Relaxed crystal structures

CoAl5 (I4/mcm), relaxed in r2SCAN+rVV10:
{"group": "I4/mcm", "cell": {"a": 6.214, "c": 9.463}, "sites": [["Co", "4a", 0, 0, 0.25], ["Al", "4c", 0, 0, 0], ["Al", "16l", 0.1566, 0.6566, 0.1457]]}

Tm3NiAl3Si2 (P-62m), relaxed in r2SCAN+rVV10:
{"group": "P-62m", "cell": {"a": 6.727, "c": 4.103}, "sites": [["Tm", "3f", 0.407, 0, 0], ["Ni", "1a", 0, 0, 0], ["Al", "3g", 0.7665, 0, 0.5], ["Si", "2d", "1/3", "2/3", 0.5]]}

Sc2NiAl4Si2 (I4/mmm), relaxed in r2SCAN+rVV10:
{"group": "I4/mmm", "cell": {"a": 3.979, "c": 18.587}, "sites": [["Sc", "4e", 0, 0, 0.1884], ["Ni", "2a", 0, 0, 0], ["Al", "8g", 0, 0.5, 0.0711], ["Si", "4e", 0, 0, 0.3338]]}
